Relaxed point defects in TiZnCs2Te4 (Fddd)

Each is one defect in a periodic cell, named by the atoms that it adds and removes. Nearby atoms may have rearranged, and its site needn't be the most stable one. Unless it was free, the lattice is the bulk crystal's, which may come from another functional.

One Te vacancy (Cs12Te23Ti6Zn6, charge +2), relaxed in r2SCAN:
47
Lattice="-9.4579 7.738 0 -9.4579 -7.738 0 0 7.738 13.5835" pbc="T T T"
Cs -3.911 -1.63 1.262
Cs -10.242 -2.109 1.363
Cs -7.109 5.68 1.39
Te -13.27 0.428 1.785
Te -7.155 0.475 1.919
Te -3.987 3.379 1.923
Te -10.1 8.231 1.942
Te -7.005 -4.214 1.975
Te -10.384 3.511 2.036
Zn -15.223 1.561 3.009
Ti -11.766 1.832 3.325
Ti -5.538 1.907 3.421
Zn -2.348 1.913 3.416
Ti -18.079 2 3.46
Zn -8.65 1.992 3.459
Te -10.191 -4.313 4.932
Te -10.361 0.417 4.867
Te -3.974 0.372 4.854
Te -7.005 8.215 4.943
Te -7.065 3.408 4.96
Cs -7.145 -1.827 5.438
Cs -3.942 5.659 5.38
Cs -10.161 5.957 5.442
Cs -11.846 9.678 8.349
Cs -8.651 1.96 8.401
Cs -14.996 1.938 8.462
Te -11.873 4.318 8.644
Te -11.769 -0.417 8.659
Te -5.562 4.328 8.688
Te -14.937 7.313 8.713
Te -8.646 7.35 8.722
Te -8.71 12.046 8.699
Zn -16.554 5.805 10.192
Ti -13.409 5.797 10.182
Zn -10.251 5.798 10.172
Ti -7.094 5.828 10.173
Zn -3.943 5.834 10.161
Ti -0.782 5.821 10.176
Te -5.56 7.353 11.637
Te -8.706 -0.439 11.69
Te -14.938 4.304 11.681
Te -8.618 4.32 11.662
Te -11.863 7.278 11.688
Te -11.796 12.075 11.667
Cs -11.796 1.961 12.019
Cs -14.979 9.705 11.979
Cs -8.699 9.672 12.02

One Te vacancy (Cs12Te23Ti6Zn6, charge +1, atomic moments summing to 0.8 μB), relaxed in r2SCAN:
47
Lattice="-9.4579 7.738 0 -9.4579 -7.738 0 0 7.738 13.5835" pbc="T T T"
Cs -3.891 -1.702 1.313
Cs -10.221 -2.052 1.433
Cs -7.112 5.692 1.434
Te -13.401 0.295 1.713
Te -7.123 0.468 1.931
Te -3.966 3.382 1.916
Te -10.089 8.275 1.914
Te -6.996 -4.192 2.039
Te -10.3 3.608 2.007
Zn -15.168 1.569 3.049
Ti -11.67 1.701 3.1
Ti -5.515 1.899 3.415
Zn -2.339 1.916 3.418
Ti -18.082 2.013 3.474
Zn -8.679 1.986 3.458
Te -3.949 0.359 4.853
Te -7.025 3.395 4.947
Te -0.748 3.43 4.948
Te -7.053 8.212 4.947
Te -10.354 0.529 4.995
Cs -3.927 5.748 5.318
Cs -7.201 -1.783 5.401
Cs -10.182 5.842 5.367
Cs -11.852 9.68 8.329
Cs -14.994 1.928 8.43
Cs -8.661 1.96 8.357
Te -11.781 -0.423 8.691
Te -11.88 4.311 8.654
Te -5.561 4.345 8.687
Te -14.946 7.313 8.706
Te -8.654 7.338 8.707
Te -8.717 12.041 8.71
Zn -16.558 5.805 10.191
Ti -13.412 5.8 10.177
Zn -10.255 5.798 10.167
Ti -7.101 5.833 10.175
Zn -3.947 5.833 10.186
Ti -0.792 5.817 10.189
Te -8.707 -0.441 11.694
Te -14.942 4.303 11.674
Te -8.626 4.327 11.671
Te -11.867 7.279 11.675
Te -5.575 7.353 11.651
Te -11.8 12.061 11.671
Cs -11.801 1.966 12.036
Cs -14.991 9.703 12.016
Cs -8.718 9.692 12.102

One Cs vacancy (Cs11Te24Ti6Zn6, charge -1), relaxed in r2SCAN:
47
Lattice="-9.4579 7.738 0 -9.4579 -7.738 0 0 7.738 13.5835" pbc="T T T"
Cs -10.161 -1.83 1.37
Cs -7.171 5.695 1.37
Cs -3.94 -1.936 1.475
Te -7.112 -4.309 1.875
Te -13.372 0.373 1.931
Te -0.767 0.449 1.864
Te -7.011 0.497 1.922
Te -10.327 3.377 1.932
Te -3.963 3.496 1.94
Ti -18.126 1.932 3.357
Zn -14.98 1.913 3.373
Ti -11.837 1.884 3.427
Zn -8.667 1.938 3.424
Ti -5.497 1.978 3.427
Zn -2.355 1.955 3.378
Te -7.155 8.144 4.836
Te -10.176 -4.296 4.858
Te -10.265 0.392 4.896
Te -3.941 0.494 4.923
Te -13.392 3.367 4.924
Te -7.065 3.465 4.904
Cs -7.033 -1.905 5.248
Cs -10.301 5.764 5.245
Cs -3.936 5.801 5.39
Cs -8.667 1.929 8.251
Cs -15.201 1.95 8.416
Cs -11.598 9.641 8.419
Te -18.2 4.542 8.547
Te -8.601 7.046 8.567
Te -11.918 4.226 8.669
Te -14.883 7.36 8.673
Te -11.885 -0.336 8.779
Te -5.454 4.187 8.777
Zn -16.556 5.887 10.141
Zn -10.248 5.685 10.15
Ti -7.084 5.678 10.185
Ti -13.401 5.792 10.154
Ti -0.792 5.911 10.18
Zn -3.94 5.788 10.287
Te -8.684 -0.315 11.635
Te -8.648 4.164 11.64
Te -14.997 4.339 11.625
Te -11.805 7.24 11.627
Te -5.659 7.245 11.705
Te -11.672 12.084 11.707
Cs -11.933 1.948 12.112
Cs -14.862 9.648 12.112

One Zn vacancy (Cs12Te24Ti6Zn5, charge -2), relaxed in r2SCAN:
47
Lattice="-9.4579 7.738 0 -9.4579 -7.738 0 0 7.738 13.5835" pbc="T T T"
Cs -3.942 -1.933 1.573
Cs -10.192 -1.738 1.61
Cs -7.15 5.614 1.608
Te -7.169 -4.291 1.891
Te -13.482 0.41 1.876
Te -6.927 0.465 1.913
Te -10.421 3.417 1.913
Te -3.866 3.472 1.888
Te -10.172 8.169 1.888
Ti -18.129 1.937 3.394
Zn -15.007 1.936 3.395
Ti -11.894 1.937 3.391
Ti -5.452 1.938 3.394
Zn -2.336 1.938 3.392
Te -10.173 -4.296 4.901
Te -3.864 0.405 4.9
Te -10.418 0.464 4.874
Te -6.924 3.411 4.876
Te -13.48 3.468 4.906
Te -7.171 8.16 4.895
Cs -7.15 -1.738 5.176
Cs -10.194 5.612 5.176
Cs -3.94 5.808 5.213
Cs -8.671 1.937 8.051
Cs -14.98 1.934 8.225
Cs -11.819 9.678 8.224
Te -11.784 -0.433 8.698
Te -11.859 4.308 8.695
Te -5.554 4.31 8.692
Te -14.938 7.304 8.7
Te -8.637 7.297 8.692
Te -8.702 12.057 8.682
Zn -16.555 5.804 10.186
Ti -13.398 5.804 10.186
Zn -10.243 5.804 10.187
Ti -7.086 5.804 10.186
Zn -3.941 5.805 10.186
Ti -0.793 5.806 10.185
Te -8.701 -0.446 11.689
Te -14.939 4.304 11.67
Te -8.637 4.311 11.68
Te -11.86 7.301 11.677
Te -5.555 7.301 11.678
Te -11.784 12.044 11.673
Cs -11.821 1.932 12.147
Cs -14.978 9.677 12.145
Cs -8.67 9.674 12.318

One Zn vacancy (Cs12Te24Ti6Zn5, charge -1, atomic moments summing to 0.5 μB), relaxed in r2SCAN:
47
Lattice="-9.4579 7.738 0 -9.4579 -7.738 0 0 7.738 13.5835" pbc="T T T"
Cs -10.278 -1.939 1.505
Cs -7.071 5.81 1.509
Cs -3.948 -1.927 1.601
Te -13.384 0.502 1.817
Te -3.967 3.361 1.819
Te -7.137 -4.297 1.91
Te -10.204 8.173 1.905
Te -7.124 0.367 2.121
Te -10.247 3.517 2.102
Ti -18.132 1.94 3.393
Zn -14.966 1.936 3.394
Ti -11.81 1.938 3.387
Ti -5.54 1.939 3.399
Zn -2.377 1.935 3.394
Te -10.226 0.367 4.665
Te -7.102 3.518 4.686
Te -10.209 -4.292 4.876
Te -7.141 8.176 4.879
Te -3.963 0.507 4.97
Te -13.379 3.363 4.972
Cs -3.942 5.811 5.185
Cs -7.068 -1.942 5.283
Cs -10.274 5.807 5.275
Cs -8.669 1.939 8.018
Cs -14.99 1.92 8.288
Cs -11.804 9.689 8.282
Te -11.782 -0.455 8.668
Te -11.856 4.307 8.695
Te -5.552 4.326 8.668
Te -14.94 7.304 8.697
Te -8.634 7.311 8.71
Te -8.702 12.026 8.714
Zn -16.55 5.805 10.186
Ti -13.397 5.806 10.184
Zn -10.247 5.805 10.187
Ti -7.092 5.804 10.185
Zn -3.939 5.805 10.187
Ti -0.784 5.804 10.186
Te -8.702 -0.42 11.659
Te -14.939 4.306 11.671
Te -8.635 4.297 11.661
Te -11.858 7.306 11.672
Te -5.556 7.285 11.703
Te -11.781 12.065 11.704
Cs -11.804 1.921 12.084
Cs -14.99 9.69 12.085
Cs -8.669 9.672 12.352

One Ti vacancy (Cs12Te24Ti5Zn6, charge -4), loosely relaxed in r2SCAN:
47
Lattice="-9.4579 7.738 0 -9.4579 -7.738 0 0 7.738 13.5835" pbc="T T T"
Cs -3.925 -1.921 1.589
Te -6.855 -4.25 1.699
Te -1.013 0.416 1.683
Cs -10.144 -2.422 1.774
Cs -7.187 6.287 1.779
Te -13.211 0.435 1.922
Te -7.128 0.389 1.893
Te -4.127 3.444 1.925
Te -10.206 3.492 1.896
Zn -15.168 1.938 3.392
Ti -11.721 1.94 3.393
Zn -8.669 1.938 3.394
Ti -5.619 1.942 3.395
Zn -2.17 1.94 3.395
Te -10.209 0.387 4.891
Te -4.126 0.439 4.863
Te -13.211 3.442 4.865
Te -7.133 3.487 4.901
Cs -7.185 -2.406 5.012
Cs -10.144 6.299 5.011
Te -1.017 3.475 5.099
Te -6.859 8.14 5.096
Cs -3.932 5.804 5.199
Cs -14.923 1.932 8.175
Cs -8.669 1.938 8.174
Cs -11.879 9.683 8.178
Te -11.778 -0.414 8.729
Te -11.855 4.34 8.667
Te -5.567 4.307 8.706
Te -14.948 7.288 8.688
Te -8.641 7.314 8.696
Te -8.705 12.054 8.675
Zn -16.565 5.806 10.187
Ti -13.398 5.807 10.186
Zn -10.241 5.806 10.186
Ti -7.124 5.805 10.186
Zn -3.944 5.805 10.187
Ti -0.76 5.805 10.187
Te -11.778 12.026 11.646
Te -8.706 -0.443 11.699
Te -14.947 4.327 11.686
Te -8.642 4.296 11.675
Te -11.854 7.27 11.708
Te -5.569 7.305 11.666
Cs -11.88 1.931 12.191
Cs -14.923 9.681 12.2
Cs -8.668 9.673 12.198

One Ti vacancy (Cs12Te24Ti5Zn6, charge -3, atomic moments summing to 0.5 μB), loosely relaxed in r2SCAN:
47
Lattice="-9.4579 7.738 0 -9.4579 -7.738 0 0 7.738 13.5835" pbc="T T T"
Cs -3.927 -1.923 1.549
Te -6.886 -4.271 1.742
Cs -10.159 -2.337 1.723
Te -0.972 0.439 1.744
Cs -7.171 6.202 1.728
Te -13.229 0.431 1.925
Te -7.116 0.401 1.893
Te -4.107 3.445 1.925
Te -10.219 3.479 1.895
Zn -15.066 1.944 3.391
Ti -11.734 1.941 3.395
Zn -8.669 1.937 3.395
Ti -5.604 1.938 3.395
Zn -2.272 1.939 3.397
Te -10.222 0.396 4.893
Te -4.106 0.43 4.865
Te -13.229 3.454 4.861
Te -7.117 3.475 4.896
Te -0.98 3.446 5.048
Te -6.893 8.161 5.038
Cs -7.169 -2.322 5.06
Cs -10.159 6.214 5.063
Cs -3.933 5.805 5.24
Cs -14.936 1.926 8.193
Cs -8.673 1.939 8.194
Cs -11.866 9.692 8.196
Te -11.779 -0.429 8.715
Te -11.857 4.338 8.666
Te -5.57 4.318 8.695
Te -14.946 7.294 8.691
Te -8.644 7.32 8.709
Te -8.704 12.051 8.686
Zn -16.558 5.806 10.187
Ti -13.4 5.806 10.187
Zn -10.248 5.805 10.187
Ti -7.121 5.806 10.186
Zn -3.945 5.804 10.187
Ti -0.766 5.806 10.187
Te -8.705 -0.438 11.688
Te -14.947 4.321 11.685
Te -8.643 4.291 11.665
Te -11.856 7.274 11.707
Te -5.569 7.294 11.675
Te -11.779 12.039 11.66
Cs -11.866 1.921 12.175
Cs -14.937 9.69 12.182
Cs -8.672 9.673 12.179

One interstitial Te atom (Cs12Te25Ti6Zn6, charge -2), relaxed in r2SCAN:
49
Lattice="-9.4579 7.738 0 -9.4579 -7.738 0 0 7.738 13.5835" pbc="T T T"
Cs -3.943 -1.934 1.48
Cs -10.206 -1.805 1.516
Cs -7.126 5.676 1.506
Te -7.136 -4.272 1.951
Te -7.064 0.431 1.97
Te -13.373 0.509 2.044
Te -10.271 3.441 1.974
Te -3.963 3.365 2.049
Te -10.206 8.14 1.951
Ti -18.128 1.933 3.413
Zn -2.383 1.823 3.513
Zn -8.662 1.938 3.474
Ti -5.478 1.855 3.52
Zn -14.953 2.049 3.51
Ti -11.858 2.016 3.521
Te -10.22 -4.289 4.878
Te -7.117 8.159 4.873
Te -3.958 0.261 4.96
Te -10.304 0.501 5.009
Te -7.023 3.38 5.004
Te -13.385 3.607 4.96
Cs -3.94 5.806 5.298
Cs -7.138 -1.861 5.403
Cs -10.204 5.731 5.409
Cs -14.879 1.849 8.073
Cs -11.918 9.758 8.07
Cs -8.667 1.934 8.437
Te -8.466 7.253 8.574
Te -8.874 12.1 8.569
Te -11.825 -0.394 8.725
Te -5.515 4.262 8.724
Te -11.818 4.249 8.826
Te -14.979 7.352 8.822
Zn -16.659 5.784 10.083
Zn -10.146 5.827 10.079
Ti -7.028 5.812 10.183
Zn -3.94 5.802 10.202
Ti -0.854 5.796 10.184
Ti -13.401 5.799 10.374
Te -15.211 3.859 11.079
Te -11.597 7.746 11.074
Te -8.586 4.379 11.714
Te -18.215 7.228 11.721
Te -5.518 7.328 11.68
Te -11.82 12.016 11.681
Cs -8.669 9.671 12.12
Cs -11.892 2.112 12.189
Cs -14.903 9.491 12.184
Te -13.394 5.798 13.13

One interstitial Te atom (Cs12Te25Ti6Zn6, charge -1, atomic moments summing to 0.7 μB), relaxed in r2SCAN:
49
Lattice="-9.4579 7.738 0 -9.4579 -7.738 0 0 7.738 13.5835" pbc="T T T"
Cs -10.227 -1.853 1.527
Cs -3.942 -1.934 1.469
Cs -7.107 5.726 1.518
Te -7.137 -4.286 1.933
Te -10.201 8.152 1.93
Te -7.072 0.428 1.973
Te -10.26 3.447 1.98
Te -13.35 0.511 2.055
Te -3.982 3.36 2.06
Ti -18.127 1.933 3.402
Zn -2.357 1.837 3.492
Zn -8.663 1.934 3.482
Ti -5.51 1.857 3.519
Zn -14.974 2.03 3.488
Ti -11.827 2.017 3.518
Te -10.205 -4.299 4.882
Te -3.954 0.301 4.939
Te -13.386 3.569 4.94
Te -7.13 8.164 4.874
Te -10.305 0.501 5.014
Te -7.03 3.371 5.019
Cs -3.94 5.806 5.333
Cs -7.137 -1.876 5.393
Cs -10.203 5.746 5.397
Cs -14.901 1.864 8.116
Cs -11.9 9.746 8.118
Cs -8.668 1.934 8.44
Te -8.501 7.277 8.607
Te -8.844 12.076 8.603
Te -11.81 -0.4 8.733
Te -5.525 4.275 8.73
Te -11.804 4.262 8.776
Te -15.001 7.342 8.782
Zn -16.653 5.778 10.116
Zn -10.153 5.826 10.107
Ti -7.041 5.818 10.192
Zn -3.94 5.806 10.208
Ti -0.843 5.791 10.194
Ti -13.401 5.801 10.262
Te -15.184 3.883 11.188
Te -11.613 7.721 11.191
Te -8.603 4.387 11.724
Te -18.202 7.225 11.73
Te -5.526 7.329 11.685
Te -11.816 12.017 11.685
Cs -14.941 9.546 12.147
Cs -8.672 9.674 12.128
Cs -11.859 2.059 12.151
Te -13.385 5.8 12.932

One interstitial Cs atom (Cs13Te24Ti6Zn6, charge +1), loosely relaxed in r2SCAN:
49
Lattice="-9.4579 7.738 0 -9.4579 -7.738 0 0 7.738 13.5835" pbc="T T T"
Cs -3.993 -1.854 1.573
Cs -7.101 5.842 1.598
Te -13.441 0.6 1.92
Te -7.346 -4.215 2.022
Te -10.304 3.517 1.967
Te -10.314 8.188 2.034
Te -4.088 3.34 2.052
Te -7.103 0.483 2.277
Cs -10.822 -2.024 2.578
Zn -15.076 2.05 3.434
Ti -11.939 2.106 3.44
Ti -18.231 1.917 3.533
Zn -2.458 1.886 3.602
Zn -8.785 2.07 3.585
Ti -5.579 2 3.708
Te -13.505 3.602 4.887
Te -7.133 8.177 4.903
Te -10.5 0.665 5.072
Te -7.163 3.566 5.057
Te -4.061 0.464 5.155
Te -0.811 3.226 5.228
Cs -10.335 5.831 5.321
Cs -7.176 -1.938 5.44
Cs -4.057 5.89 5.501
Cs -8.603 1.611 8.137
Cs -15.082 1.91 8.299
Cs -11.779 9.536 8.478
Te -5.428 4.111 8.565
Te -11.993 4.206 8.567
Te -8.634 7.153 8.554
Te -8.762 12.081 8.731
Te -11.849 -0.411 8.811
Te -14.943 7.26 8.784
Ti -7.094 5.553 9.914
Zn -10.286 5.625 9.974
Zn -3.962 5.662 10.143
Ti -13.412 5.686 10.172
Zn -16.583 5.784 10.263
Ti -0.845 5.801 10.263
Te -8.657 3.782 11.056
Te -11.777 7.11 11.644
Te -5.704 7.07 11.577
Te -14.946 4.262 11.725
Te -11.843 12.021 11.745
Te -18.203 7.228 11.79
Cs -11.918 1.852 12.141
Cs -14.942 9.583 12.098
Cs -8.658 9.954 12.067
Cs -8.703 6.308 13.456

One interstitial Zn atom (Cs12Te24Ti6Zn7, charge +2), relaxed in r2SCAN:
49
Lattice="-9.4579 7.738 0 -9.4579 -7.738 0 0 7.738 13.5835" pbc="T T T"
Zn -13.403 -1.938 0.025
Cs -3.94 -1.935 1.465
Cs -9.851 -1.949 1.585
Cs -7.485 5.815 1.589
Te -6.918 0.597 1.743
Te -13.488 0.176 1.802
Te -10.415 3.275 1.75
Te -3.857 3.704 1.813
Te -7.038 -4.414 1.884
Te -0.846 0.548 1.884
Zn -8.669 1.929 3.241
Ti -11.807 1.692 3.251
Ti -5.534 2.177 3.254
Zn -15.063 1.728 3.388
Ti -18.129 1.937 3.382
Zn -2.276 2.146 3.388
Te -10.174 0.341 4.751
Te -4.014 0.743 4.807
Te -13.324 3.124 4.813
Te -7.169 3.52 4.756
Te -10.088 -4.185 4.879
Te -7.253 8.057 4.873
Cs -6.899 -1.927 5.343
Cs -10.44 5.792 5.345
Cs -3.94 5.807 5.304
Cs -15.011 1.67 8.173
Cs -11.781 9.936 8.171
Cs -8.665 1.935 8.283
Te -5.609 4.377 8.644
Te -11.729 -0.503 8.654
Te -17.969 4.354 8.824
Te -8.82 7.259 8.825
Te -12.007 4.217 8.867
Te -14.791 7.393 8.872
Ti -7.138 5.789 10.217
Zn -3.938 5.8 10.156
Ti -0.74 5.819 10.219
Zn -10.241 5.599 10.288
Zn -16.559 6.019 10.295
Ti -13.398 5.803 10.357
Te -11.772 12.043 11.65
Te -8.759 -0.327 11.742
Te -8.585 4.199 11.732
Te -5.562 7.297 11.653
Te -15.03 4.468 11.962
Te -11.768 7.132 11.97
Cs -8.668 9.673 12.044
Cs -11.876 1.86 12.094
Cs -14.917 9.75 12.091

One interstitial Zn atom (Cs12Te24Ti6Zn7, charge +1, atomic moments summing to 0.8 μB), loosely relaxed in r2SCAN:
49
Lattice="-9.4579 7.738 0 -9.4579 -7.738 0 0 7.738 13.5835" pbc="T T T"
Zn -13.402 -1.94 0.025
Cs -3.939 -1.932 1.495
Cs -9.906 -1.927 1.569
Cs -7.426 5.797 1.574
Te -6.939 0.576 1.798
Te -10.396 3.304 1.808
Te -7.051 -4.39 1.909
Te -13.46 0.227 1.862
Te -0.823 0.529 1.901
Te -3.874 3.647 1.869
Ti -11.824 1.745 3.317
Zn -8.663 1.941 3.302
Ti -5.508 2.123 3.318
Zn -15.023 1.794 3.43
Ti -18.126 1.935 3.404
Zn -2.313 2.072 3.43
Te -10.19 0.352 4.793
Te -7.133 3.517 4.804
Te -10.119 -4.219 4.898
Te -4.009 0.649 4.867
Te -13.325 3.211 4.872
Te -7.219 8.089 4.9
Cs -3.939 5.81 5.31
Cs -6.948 -1.936 5.357
Cs -10.387 5.8 5.353
Cs -15.01 1.735 8.228
Cs -8.671 1.934 8.246
Cs -11.795 9.875 8.221
Te -11.747 -0.491 8.65
Te -5.598 4.371 8.64
Te -11.897 4.157 8.702
Te -14.907 7.454 8.714
Te -18.014 4.346 8.812
Te -8.79 7.267 8.821
Ti -13.4 5.803 10.095
Zn -10.26 5.574 10.237
Ti -7.131 5.783 10.212
Zn -3.942 5.804 10.155
Ti -0.754 5.825 10.21
Zn -16.541 6.024 10.243
Te -8.762 -0.327 11.709
Te -8.582 4.192 11.708
Te -5.564 7.284 11.669
Te -11.779 12.058 11.663
Te -14.992 4.532 11.904
Te -11.804 7.061 11.91
Cs -11.879 1.928 12.058
Cs -14.92 9.681 12.06
Cs -8.673 9.676 12.066

One interstitial Ti atom (Cs12Te24Ti7Zn6, charge +4), relaxed in r2SCAN:
49
Lattice="-9.4579 7.738 0 -9.4579 -7.738 0 0 7.738 13.5835" pbc="T T T"
Ti -13.399 -1.935 0.242
Cs -3.939 -1.927 1.438
Cs -9.616 -1.904 1.556
Cs -7.721 5.772 1.564
Te -6.835 0.731 1.696
Te -10.504 3.159 1.712
Te -13.564 0.149 1.805
Te -0.899 0.599 1.84
Te -3.767 3.73 1.816
Te -6.974 -4.453 1.856
Zn -8.666 1.937 3.209
Ti -11.78 1.627 3.324
Ti -18.126 1.938 3.332
Ti -5.554 2.24 3.323
Zn -15.111 1.819 3.526
Zn -2.223 2.037 3.529
Te -10.104 0.281 4.733
Te -7.225 3.582 4.74
Te -10.054 -4.147 4.831
Te -7.29 8.02 4.832
Te -4.075 0.83 4.917
Te -13.262 3.015 4.933
Cs -6.819 -1.985 5.418
Cs -10.52 5.845 5.419
Cs -3.938 5.81 5.376
Cs -15.1 1.55 8.169
Cs -8.672 1.932 8.228
Cs -11.706 10.059 8.163
Te -5.611 4.36 8.645
Te -11.733 -0.486 8.655
Te -12.095 4.132 8.825
Te -17.905 4.422 8.805
Te -8.89 7.193 8.808
Te -14.7 7.48 8.826
Zn -10.241 5.45 10.191
Ti -7.171 5.74 10.208
Zn -3.941 5.8 10.151
Ti -0.712 5.864 10.208
Zn -16.558 6.167 10.189
Ti -13.398 5.805 10.258
Te -8.725 -0.253 11.707
Te -8.619 4.115 11.699
Te -5.617 7.249 11.657
Te -11.724 12.088 11.652
Cs -11.934 1.8 12.026
Te -15.048 4.658 12.039
Te -11.749 6.947 12.041
Cs -8.67 9.674 11.956
Cs -14.87 9.808 12.027

One interstitial Ti atom (Cs12Te24Ti7Zn6, charge +3, atomic moments summing to 0.9 μB), loosely relaxed in r2SCAN:
49
Lattice="-9.4579 7.738 0 -9.4579 -7.738 0 0 7.738 13.5835" pbc="T T T"
Ti -13.401 -1.933 0.177
Cs -3.936 -1.926 1.441
Cs -9.645 -1.927 1.544
Cs -7.692 5.795 1.553
Te -6.855 0.691 1.707
Te -10.484 3.186 1.717
Te -13.554 0.163 1.825
Te -3.78 3.721 1.837
Te -6.983 -4.445 1.873
Te -0.89 0.603 1.856
Zn -8.666 1.935 3.215
Ti -11.784 1.639 3.303
Ti -5.549 2.227 3.3
Ti -18.124 1.941 3.354
Zn -15.096 1.788 3.503
Zn -2.234 2.086 3.505
Te -10.11 0.28 4.722
Te -7.216 3.579 4.73
Te -7.29 8.025 4.85
Te -10.045 -4.149 4.855
Te -4.061 0.822 4.896
Te -13.269 3.025 4.917
Cs -6.812 -1.975 5.445
Cs -10.524 5.832 5.446
Cs -3.939 5.81 5.354
Cs -15.081 1.603 8.196
Cs -8.671 1.93 8.226
Cs -11.724 10.003 8.191
Te -11.752 -0.48 8.641
Te -5.592 4.354 8.633
Te -12.076 4.141 8.85
Te -17.96 4.412 8.794
Te -8.843 7.196 8.799
Te -14.724 7.466 8.852
Zn -3.942 5.801 10.147
Zn -10.231 5.467 10.191
Ti -7.151 5.735 10.199
Ti -0.734 5.872 10.199
Zn -16.572 6.139 10.186
Ti -13.4 5.803 10.336
Te -8.755 -0.245 11.685
Te -8.585 4.103 11.674
Te -5.607 7.248 11.66
Te -11.736 12.09 11.653
Cs -11.94 1.828 12.03
Te -15.111 4.638 12.021
Te -11.692 6.972 12.021
Cs -8.672 9.674 11.96
Cs -14.865 9.78 12.032

Te in place of one Cs atom (Cs11Te25Ti6Zn6, charge +1), loosely relaxed in r2SCAN:
48
Lattice="-9.4579 7.738 0 -9.4579 -7.738 0 0 7.738 13.5835" pbc="T T T"
Cs -10.172 -1.809 1.526
Cs -7.154 5.656 1.496
Cs -3.924 -2.018 1.619
Te -7.109 -4.321 1.913
Te -13.364 0.442 1.921
Te -7.054 0.498 1.86
Te -3.958 3.45 1.902
Te -10.177 8.164 1.883
Te -10.29 3.392 1.953
Ti -18.121 1.929 3.386
Zn -14.973 1.916 3.431
Ti -11.818 1.92 3.446
Zn -8.652 1.919 3.433
Ti -5.503 1.918 3.364
Zn -2.351 1.928 3.354
Te -3.955 0.301 4.728
Te -10.209 -4.257 4.813
Te -10.267 0.421 4.934
Te -7.002 3.384 4.941
Te -7.157 8.185 4.927
Te -13.371 3.399 4.951
Cs -3.975 5.879 5.135
Cs -7.1 -1.944 5.183
Cs -10.22 5.791 5.212
Cs -2.904 2.282 7.718
Cs -14.829 1.892 8.33
Cs -8.697 1.939 8.275
Te -11.778 4.413 8.645
Te -15.029 7.236 8.636
Te -11.713 -0.602 8.694
Te -5.749 4.517 8.69
Te -8.625 7.463 8.905
Te -8.662 11.82 8.907
Ti -13.339 5.911 10.097
Zn -3.926 5.72 10.215
Zn -10.205 5.739 10.27
Ti -0.745 5.743 10.271
Zn -16.493 5.751 10.314
Ti -7.066 5.891 10.442
Te -9.994 9.519 10.533
Te -14.707 4.459 11.745
Te -18.153 7.277 11.716
Te -11.769 7.395 11.721
Te -11.729 11.883 11.717
Te -8.632 4.307 11.799
Te -5.374 7.207 11.874
Cs -11.786 1.937 12.188
Cs -15.012 9.623 12.194

Te in place of one Cs atom (Cs11Te25Ti6Zn6, charge -1), loosely relaxed in r2SCAN:
48
Lattice="-9.4579 7.738 0 -9.4579 -7.738 0 0 7.738 13.5835" pbc="T T T"
Cs -7.132 5.655 1.236
Cs -10.065 -1.708 1.362
Cs -3.772 -1.959 1.8
Te -7.089 -4.268 1.894
Te -13.337 0.407 1.886
Te -0.76 0.505 1.854
Te -10.242 3.329 1.892
Te -6.932 0.549 2.009
Te -3.928 3.581 2.039
Zn -14.956 1.914 3.335
Ti -18.09 1.945 3.355
Ti -11.792 1.881 3.392
Zn -2.317 1.993 3.424
Zn -8.621 1.957 3.494
Ti -5.464 2.054 3.525
Te -7.111 8.077 4.749
Te -13.347 3.412 4.84
Te -10.104 -4.313 4.908
Te -10.257 0.43 4.942
Te -3.9 0.581 5.03
Te -7.068 3.521 4.982
Cs -10.298 5.797 5.079
Cs -7.025 -1.825 5.217
Cs -3.849 5.815 5.415
Cs -15.175 2.071 7.954
Cs -8.686 2.011 8.351
Te -18.388 4.744 8.396
Te -9.04 6.926 8.496
Te -12.044 4.158 8.609
Cs -11.72 9.69 8.593
Te -14.973 7.353 8.657
Te -5.634 4.586 8.765
Te -12.025 -0.178 8.945
Ti -13.61 5.651 10.1
Zn -16.699 5.899 10.08
Zn -10.531 5.578 10.231
Ti -0.86 6.021 10.183
Zn -3.944 5.791 10.405
Ti -7.123 5.97 10.493
Te -8.017 8.491 10.506
Te -15.265 4.122 11.422
Te -8.701 -0.267 11.653
Te -8.762 4.256 11.689
Te -12.124 7.021 11.737
Te -11.602 12.061 11.688
Cs -14.918 9.875 12.065
Cs -12.049 2.016 12.209
Te -5.443 6.813 12.323

Te in place of one Cs atom (Cs11Te25Ti6Zn6, charge -3), loosely relaxed in r2SCAN:
48
Lattice="-9.4579 7.738 0 -9.4579 -7.738 0 0 7.738 13.5835" pbc="T T T"
Cs -9.909 -1.065 0.888
Cs -7.435 5.159 0.945
Cs -3.925 -1.981 1.478
Te -7.149 -4.286 1.931
Te -6.891 0.746 1.87
Te -10.207 8.159 1.89
Te -13.43 0.317 1.984
Te -10.451 3.301 2.048
Te -3.862 3.639 2.016
Ti -18.133 1.913 3.413
Zn -15.013 1.888 3.395
Zn -2.32 1.973 3.378
Ti -11.89 1.811 3.542
Zn -8.651 1.959 3.487
Ti -5.435 2.119 3.48
Te -10.199 0.351 4.932
Te -3.934 0.5 4.895
Te -7.169 8.149 4.909
Te -13.461 3.344 4.984
Te -0.712 3.365 4.962
Te -7.082 3.53 4.963
Cs -7.03 -1.877 5.159
Cs -10.34 5.745 5.173
Cs -3.903 5.826 5.499
Cs -8.688 1.897 8.242
Te -18.344 4.831 8.358
Te -8.54 6.737 8.438
Te -11.947 4.143 8.52
Te -14.933 7.42 8.53
Cs -11.258 9.594 8.673
Cs -6.102 9.638 8.666
Te -12.044 -0.091 8.763
Te -5.299 4.053 8.944
Ti -13.458 5.762 9.906
Zn -16.65 5.969 10.022
Zn -10.291 5.568 10.051
Ti -7.061 5.502 10.215
Ti -0.984 6.027 10.155
Zn -3.792 5.805 10.37
Te -15.033 4.354 11.404
Te -11.909 7.141 11.456
Te -8.735 -0.249 11.585
Te -8.74 4.061 11.627
Te -11.385 11.896 11.73
Te -5.688 7.059 11.793
Cs -12.036 2.01 12.123
Cs -14.879 9.511 12.165
Te -9.013 9.98 12.256
